Relaxed crystal structures

Cu2GaS3 (Cc), relaxed in r2SCAN+rVV10:
{"group": "Cc", "cell": {"a": 6.439, "b": 11.138, "c": 6.38, "beta": 109.49}, "sites": [["Cu", "4a", 0, 0.0832, 0], ["Cu", "4a", 0.0102, 0.2489, 0.5013], ["Ga", "4a", 0.0147, 0.4137, 0.0101], ["S", "4a", 0.3794, 0.0839, 0.1263], ["S", "4a", 0.3811, 0.252, 0.6278], ["S", "4a", 0.3873, 0.416, 0.1275]]}
